Relaxed surfaces of LaThPd6S8 (Pm-3)

Miller indices refer to the conventional cell with roughly a = 6.7 Å. A slab's termination, or an adsorbate's site, needn't be the most stable one. Unless it was free, the lattice is the bulk crystal's, which may come from another functional.

A (211) slab with O added as an adsorbate (3 La, 1 O, 18 Pd, 24 S and 3 Th atoms), relaxed in RPBE with the first 30 atoms held:
49
Lattice="9.6699 0 0 0 11.8431 0 0 0 24.0562" pbc="T T F"
S 2.442 5.051 6.721
S 7.324 10.917 6.71
Pd 8.618 0.843 7.61
Pd 1.112 6.808 7.641
S 9.619 8.872 7.867
S 0.088 2.93 7.96
S 4.906 3.072 7.962
S 4.789 8.831 7.953
Pd 7.244 8.912 8.019
La 5.075 0.022 8.083
Pd 2.468 3.056 8.065
Th 4.568 5.925 8.237
Pd 0.972 10.87 8.627
Pd 8.67 4.919 8.653
S 2.406 0.927 9.229
S 7.189 6.776 9.164
S 7.264 1.117 9.51
S 2.435 6.977 9.581
Pd 6.024 3.012 10.169
Pd 3.709 8.863 10.197
S 4.886 10.856 10.737
Pd 7.299 10.89 10.749
Th 0 1.974 10.778
Pd 2.37 4.9 10.808
S 4.784 4.935 10.819
S 9.645 4.893 10.786
La 0 7.895 10.778
S 0.025 10.898 10.77
Pd 3.646 0.936 11.387
Pd 5.961 6.928 11.359
S 7.157 8.878 12.027
S 2.427 2.855 12.056
S 2.371 8.828 12.158
S 7.313 3.041 12.3
Pd 1.248 10.841 12.827
Pd 8.704 4.915 12.922
Pd 7.33 0.904 13.393
S 0.043 0.97 13.547
S 4.94 1.095 13.485
La 4.622 4.029 13.499
Pd 2.384 6.825 13.488
S 4.821 6.96 13.557
Th 4.585 10.097 13.588
S 0.011 6.892 13.731
Pd 8.508 8.953 13.889
Pd 1.108 3.068 13.961
O 2.848 10.641 14.393
S 7.248 10.749 14.709
S 2.319 4.873 14.867

A (211) slab with O added as an adsorbate (3 La, 1 O, 18 Pd, 24 S and 3 Th atoms), relaxed in RPBE with the first 30 atoms held:
49
Lattice="9.6699 0 0 0 11.8431 0 0 0 24.0562" pbc="T T F"
S 2.442 5.051 6.721
S 7.324 10.917 6.71
Pd 8.618 0.843 7.61
Pd 1.112 6.808 7.641
S 9.619 8.872 7.867
S 0.088 2.93 7.96
S 4.906 3.072 7.962
S 4.789 8.831 7.953
Pd 7.244 8.912 8.019
La 5.075 0.022 8.083
Pd 2.468 3.056 8.065
Th 4.568 5.925 8.237
Pd 0.972 10.87 8.627
Pd 8.67 4.919 8.653
S 2.406 0.927 9.229
S 7.189 6.776 9.164
S 7.264 1.117 9.51
S 2.435 6.977 9.581
Pd 6.024 3.012 10.169
Pd 3.709 8.863 10.197
S 4.886 10.856 10.737
Pd 7.299 10.89 10.749
Th 0 1.974 10.778
Pd 2.37 4.9 10.808
S 4.784 4.935 10.819
S 9.645 4.893 10.786
La 0 7.895 10.778
S 0.025 10.898 10.77
Pd 3.646 0.936 11.387
Pd 5.961 6.928 11.359
S 2.416 2.847 12.036
S 7.202 8.859 12.019
S 7.296 3.047 12.295
S 2.432 8.947 12.282
Pd 8.7 4.934 12.919
Pd 1.045 10.856 12.871
Pd 7.301 0.918 13.421
S 4.856 0.996 13.506
La 4.621 3.932 13.504
Pd 2.414 6.831 13.468
S 4.861 6.855 13.528
S 9.654 1.009 13.585
S 0.055 6.895 13.711
Pd 1.075 3.097 13.927
Pd 8.619 8.99 13.858
Th 4.825 9.887 13.879
S 7.466 10.795 14.749
S 2.322 4.871 14.826
O 3.809 9.883 15.47

A (211) slab with O added as an adsorbate (3 La, 1 O, 18 Pd, 24 S and 3 Th atoms), relaxed in RPBE with the first 30 atoms held:
49
Lattice="9.6699 0 0 0 11.8431 0 0 0 24.0562" pbc="T T F"
S 2.442 5.051 6.721
S 7.324 10.917 6.71
Pd 8.618 0.843 7.61
Pd 1.112 6.808 7.641
S 9.619 8.872 7.867
S 0.088 2.93 7.96
S 4.906 3.072 7.962
S 4.789 8.831 7.953
Pd 7.244 8.912 8.019
La 5.075 0.022 8.083
Pd 2.468 3.056 8.065
Th 4.568 5.925 8.237
Pd 0.972 10.87 8.627
Pd 8.67 4.919 8.653
S 2.406 0.927 9.229
S 7.189 6.776 9.164
S 7.264 1.117 9.51
S 2.435 6.977 9.581
Pd 6.024 3.012 10.169
Pd 3.709 8.863 10.197
S 4.886 10.856 10.737
Pd 7.299 10.89 10.749
Th 0 1.974 10.778
Pd 2.37 4.9 10.808
S 4.784 4.935 10.819
S 9.645 4.893 10.786
La 0 7.895 10.778
S 0.025 10.898 10.77
Pd 3.646 0.936 11.387
Pd 5.961 6.928 11.359
S 2.403 2.832 12.048
S 7.232 8.824 12.001
S 7.27 3.018 12.323
S 2.499 9.006 12.395
Pd 8.701 4.92 12.928
Pd 1.047 10.883 12.894
Th 5.078 9.849 13.399
Pd 7.194 0.889 13.508
La 4.595 3.921 13.478
Pd 2.435 6.86 13.536
S 4.763 0.896 13.579
S 9.591 1.007 13.588
S 4.886 6.92 13.585
S 0.065 6.914 13.682
Pd 8.606 9.009 13.942
Pd 1.061 3.093 13.967
S 2.348 4.868 14.858
S 7.462 10.844 14.92
O 5.971 10.234 15.392

A (211) slab (3 La, 18 Pd, 24 S and 3 Th atoms), relaxed in RPBE with the first 30 atoms held:
48
Lattice="9.6699 0 0 0 11.8431 0 0 0 24.0562" pbc="T T F"
S 2.442 5.051 6.721
S 7.324 10.917 6.71
Pd 8.618 0.843 7.61
Pd 1.112 6.808 7.641
S 9.619 8.872 7.867
S 0.088 2.93 7.96
S 4.906 3.072 7.962
S 4.789 8.831 7.953
Pd 7.244 8.912 8.019
La 5.075 0.022 8.083
Pd 2.468 3.056 8.065
Th 4.568 5.925 8.237
Pd 0.972 10.87 8.627
Pd 8.67 4.919 8.653
S 2.406 0.927 9.229
S 7.189 6.776 9.164
S 7.264 1.117 9.51
S 2.435 6.977 9.581
Pd 6.024 3.012 10.169
Pd 3.709 8.863 10.197
S 4.886 10.856 10.737
Pd 7.299 10.89 10.749
Th 0 1.974 10.778
Pd 2.37 4.9 10.808
S 4.784 4.935 10.819
S 9.645 4.893 10.786
La 0 7.895 10.778
S 0.025 10.898 10.77
Pd 3.646 0.936 11.387
Pd 5.961 6.928 11.359
S 2.406 2.83 12.048
S 7.236 8.812 11.979
S 7.262 3.012 12.332
S 2.48 9.013 12.394
Pd 8.695 4.912 12.928
Pd 0.999 10.869 12.905
Th 5.1 9.865 13.316
Pd 7.206 0.882 13.496
La 4.597 3.931 13.478
Pd 2.422 6.875 13.541
S 4.766 0.869 13.592
S 9.584 1.015 13.598
S 4.878 6.955 13.601
S 0.048 6.908 13.695
Pd 8.555 8.968 13.924
Pd 1.059 3.094 13.954
S 7.228 10.73 14.839
S 2.345 4.871 14.852

A (211) slab with CO added as an adsorbate (1 C, 3 La, 1 O, 18 Pd, 24 S and 3 Th atoms), relaxed in RPBE with the first 30 atoms held:
50
Lattice="9.6699 0 0 0 11.8431 0 0 0 24.0562" pbc="T T F"
S 2.442 5.051 6.721
S 7.324 10.917 6.71
Pd 8.618 0.843 7.61
Pd 1.112 6.808 7.641
S 9.619 8.872 7.867
S 0.088 2.93 7.96
S 4.906 3.072 7.962
S 4.789 8.831 7.953
Pd 7.244 8.912 8.019
La 5.075 0.022 8.083
Pd 2.468 3.056 8.065
Th 4.568 5.925 8.237
Pd 0.972 10.87 8.627
Pd 8.67 4.919 8.653
S 2.406 0.927 9.229
S 7.189 6.776 9.164
S 7.264 1.117 9.51
S 2.435 6.977 9.581
Pd 6.024 3.012 10.169
Pd 3.709 8.863 10.197
S 4.886 10.856 10.737
Pd 7.299 10.89 10.749
Th 0 1.974 10.778
Pd 2.37 4.9 10.808
S 4.784 4.935 10.819
S 9.645 4.893 10.786
La 0 7.895 10.778
S 0.025 10.898 10.77
Pd 3.646 0.936 11.387
Pd 5.961 6.928 11.359
S 7.237 8.815 11.99
S 2.42 2.824 12.083
S 7.248 2.99 12.296
S 2.484 9.019 12.388
Pd 0.999 10.87 12.907
Pd 8.665 4.889 13.072
Th 5.097 9.852 13.329
Pd 7.169 0.886 13.481
La 4.616 3.931 13.49
S 4.741 0.867 13.576
S 9.557 1.014 13.561
Pd 2.447 6.909 13.575
S 0.064 7.007 13.619
S 4.895 6.96 13.605
Pd 8.541 9.037 13.95
Pd 0.981 3.172 14.035
C 9.042 4.014 14.916
S 2.443 4.925 14.908
S 7.188 10.765 14.863
O 8.434 4.053 15.919

A (211) slab with CO added as an adsorbate (1 C, 3 La, 1 O, 18 Pd, 24 S and 3 Th atoms), relaxed in RPBE with the first 30 atoms held:
50
Lattice="9.6699 0 0 0 11.8431 0 0 0 24.0562" pbc="T T F"
S 2.442 5.051 6.721
S 7.324 10.917 6.71
Pd 8.618 0.843 7.61
Pd 1.112 6.808 7.641
S 9.619 8.872 7.867
S 0.088 2.93 7.96
S 4.906 3.072 7.962
S 4.789 8.831 7.953
Pd 7.244 8.912 8.019
La 5.075 0.022 8.083
Pd 2.468 3.056 8.065
Th 4.568 5.925 8.237
Pd 0.972 10.87 8.627
Pd 8.67 4.919 8.653
S 2.406 0.927 9.229
S 7.189 6.776 9.164
S 7.264 1.117 9.51
S 2.435 6.977 9.581
Pd 6.024 3.012 10.169
Pd 3.709 8.863 10.197
S 4.886 10.856 10.737
Pd 7.299 10.89 10.749
Th 0 1.974 10.778
Pd 2.37 4.9 10.808
S 4.784 4.935 10.819
S 9.645 4.893 10.786
La 0 7.895 10.778
S 0.025 10.898 10.77
Pd 3.646 0.936 11.387
Pd 5.961 6.928 11.359
S 2.406 2.829 12.045
S 7.258 8.834 12.083
S 7.241 2.973 12.314
S 2.451 9.017 12.38
Pd 8.656 4.854 12.916
Pd 1.074 10.95 12.867
Th 5.021 9.874 13.302
Pd 7.156 0.88 13.509
La 4.587 3.92 13.474
Pd 2.423 6.875 13.543
S 4.723 0.876 13.604
S 9.562 1.03 13.597
S 0.031 6.866 13.585
S 4.868 6.956 13.591
Pd 1.049 3.102 13.952
Pd 8.516 8.964 14.163
S 2.345 4.874 14.852
S 7.045 10.785 14.924
C 9.508 9.097 15.799
O 0.38 9.185 16.808

A (211) slab with CO added as an adsorbate (1 C, 3 La, 1 O, 18 Pd, 24 S and 3 Th atoms), relaxed in RPBE with the first 30 atoms held:
50
Lattice="9.6699 0 0 0 11.8431 0 0 0 24.0562" pbc="T T F"
S 2.442 5.051 6.721
S 7.324 10.917 6.71
Pd 8.618 0.843 7.61
Pd 1.112 6.808 7.641
S 9.619 8.872 7.867
S 0.088 2.93 7.96
S 4.906 3.072 7.962
S 4.789 8.831 7.953
Pd 7.244 8.912 8.019
La 5.075 0.022 8.083
Pd 2.468 3.056 8.065
Th 4.568 5.925 8.237
Pd 0.972 10.87 8.627
Pd 8.67 4.919 8.653
S 2.406 0.927 9.229
S 7.189 6.776 9.164
S 7.264 1.117 9.51
S 2.435 6.977 9.581
Pd 6.024 3.012 10.169
Pd 3.709 8.863 10.197
S 4.886 10.856 10.737
Pd 7.299 10.89 10.749
Th 0 1.974 10.778
Pd 2.37 4.9 10.808
S 4.784 4.935 10.819
S 9.645 4.893 10.786
La 0 7.895 10.778
S 0.025 10.898 10.77
Pd 3.646 0.936 11.387
Pd 5.961 6.928 11.359
S 7.237 8.809 11.976
S 2.37 2.857 12.13
S 7.294 3.012 12.319
S 2.505 8.964 12.384
Pd 8.654 4.962 12.902
Pd 1.038 10.805 12.897
Th 5.106 9.85 13.318
Pd 7.212 0.88 13.5
S 9.611 0.96 13.528
La 4.672 3.918 13.452
S 4.777 0.863 13.58
Pd 2.475 6.855 13.554
S 4.918 6.948 13.613
S 0.079 6.912 13.687
Pd 8.564 8.965 13.925
Pd 1.115 3.051 14.189
S 7.229 10.725 14.84
S 2.535 4.912 14.948
C 0.153 3.189 15.843
O 9.249 3.315 16.83
